Relaxed structures: P-3m1 Ge2As2Te5(0001) on Pca21 HfO2(100)

5 cells of Ge2As2Te5(0001) on 3 of HfO2(100), with [1-100] along [011]; the film is strained by +3.8% and −0.2% in the plane and −1.1% along its normal. The learned potential PET-MAD placed the film on the substrate, for up to three pairs of terminations. DFT then relaxed up to 6 Å on each side of the interface, with the rest of the substrate held and the rest of the film rigid, and the same atoms of each slab alone.

The strained slab of P-3m1 Ge2As2Te5(0001) alone (20 As, 20 Ge and 50 Te atoms), relaxed in r2SCAN+rVV10:
90
Lattice="5.0147 5.0371 0 -10.0294 5.0371 0 0 0 44.8" pbc="T T F"
Te -2.268 1.143 7.228
Te 1.743 2.15 7.228
Te -5.277 4.165 7.228
Te -1.266 5.173 7.228
Te -4.274 8.195 7.227
As -0.101 0.656 8.743
As -3.11 3.679 8.743
As 0.902 4.687 8.743
As -6.118 6.701 8.743
As -2.107 7.709 8.742
Te -0.621 2.761 10.603
Te 3.39 3.768 10.603
Te -7.642 4.776 10.603
Te -3.63 5.783 10.603
Te 0.382 6.791 10.603
Ge 1.542 2.198 12.289
Ge -5.478 4.213 12.289
Ge -1.467 5.22 12.289
Ge 2.545 6.228 12.289
Ge -4.475 8.242 12.289
Te 0.034 0.368 14.046
Te -2.975 3.391 14.046
Te 1.037 4.398 14.046
Te -5.984 6.413 14.046
Te -1.972 7.42 14.046
Ge -0.804 2.87 15.814
Ge 3.208 3.877 15.814
Ge -7.824 4.885 15.814
Ge -3.812 5.892 15.814
Ge 0.199 6.9 15.814
Te 1.667 2.059 17.478
Te -5.353 4.074 17.478
Te -1.341 5.081 17.478
Te 2.67 6.089 17.478
Te -4.35 8.103 17.478
As -0.202 0.511 19.349
As -3.211 3.533 19.349
As 0.801 4.54 19.349
As -6.219 6.555 19.349
As -2.208 7.563 19.349
Te -0.714 2.736 20.855
Te 3.297 3.744 20.855
Te -7.735 4.751 20.855
Te -3.723 5.759 20.855
Te 0.289 6.766 20.855
Te 1.681 2.118 23.931
Te -5.339 4.133 23.931
Te -1.327 5.14 23.931
Te 2.684 6.148 23.931
Te -4.336 8.162 23.931
As -0.124 0.571 25.438
As -3.133 3.593 25.438
As 0.879 4.601 25.438
As -6.142 6.615 25.438
As -2.13 7.623 25.438
Te -0.649 2.75 27.304
Te 3.363 3.758 27.304
Te -7.67 4.765 27.304
Te -3.658 5.773 27.304
Te 0.354 6.78 27.304
Ge 1.542 2.198 28.984
Ge -5.478 4.213 28.984
Ge -1.467 5.22 28.984
Ge 2.545 6.228 28.984
Ge -4.475 8.242 28.984
Te 0.034 0.368 30.741
Te -2.975 3.391 30.741
Te 1.037 4.398 30.741
Te -5.984 6.413 30.741
Te -1.972 7.42 30.741
Ge -0.804 2.87 32.509
Ge 3.208 3.877 32.509
Ge -7.824 4.885 32.509
Ge -3.812 5.892 32.509
Ge 0.199 6.9 32.509
Te 1.643 2.026 34.184
Te -5.377 4.04 34.184
Te -1.366 5.048 34.184
Te 2.646 6.055 34.184
Te -4.374 8.07 34.184
As -0.249 0.467 36.017
As -3.258 3.489 36.017
As 0.754 4.497 36.017
As -6.267 6.511 36.017
As -2.255 7.519 36.017
Te -0.749 2.66 37.551
Te 3.263 3.667 37.551
Te -7.769 4.675 37.551
Te -3.757 5.682 37.551
Te 0.254 6.689 37.551
